Relaxed crystal structures

Tl3FeCl5 (I422), relaxed in r2SCAN+U+rVV10:
{"group": "I422", "cell": {"a": 8.203, "c": 14.691}, "sites": [["Tl", "2a", 0, 0, 0], ["Tl", "2b", 0, 0, 0.5], ["Tl", "8j", 0.155, 0.655, 0.25], ["Fe", "4c", 0, 0.5, 0], ["Cl", "4e", 0, 0, 0.24], ["Cl", "16k", 0.152, 0.3368, 0.4039]]}

LiFeCl4 (P21/c), relaxed in r2SCAN+U+rVV10:
{"group": "P2_1/c", "cell": {"a": 6.722, "b": 6.019, "c": 6.674, "beta": 115.19}, "sites": [["Fe", "2a", 0, 0, 0], ["Li", "2d", 0.5, 0, 0.5], ["Cl", "4e", 0.1258, 0.323, 0.8591], ["Cl", "4e", 0.3473, 0.85, 0.124]]}

LiFe2Cl5 (I41/amd), relaxed in r2SCAN+U+rVV10:
{"group": "I4_1/amd", "origin": 2, "cell": {"a": 6.736, "c": 17.039}, "sites": [["Fe", "8c", 0, 0, 0], ["Li", "4b", 0, 0.25, 0.375], ["Cl", "4a", 0, 0.75, 0.125], ["Cl", "16h", 0, 0.4902, 0.7091]]}

Na2AgFeCl6 (P21/c), relaxed in r2SCAN+U+rVV10:
{"group": "P2_1/n", "cell": {"a": 6.472, "b": 6.992, "c": 9.572, "beta": 90.88}, "sites": [["Fe", "2a", 0, 0, 0], ["Ag", "2d", 0, 0, 0.5], ["Na", "4e", 0.9628, 0.4051, 0.2522], ["Cl", "4e", 0.1358, 0.0428, 0.2335], ["Cl", "4e", 0.1619, 0.2954, 0.9323], ["Cl", "4e", 0.3029, 0.8265, 0.9369]]}
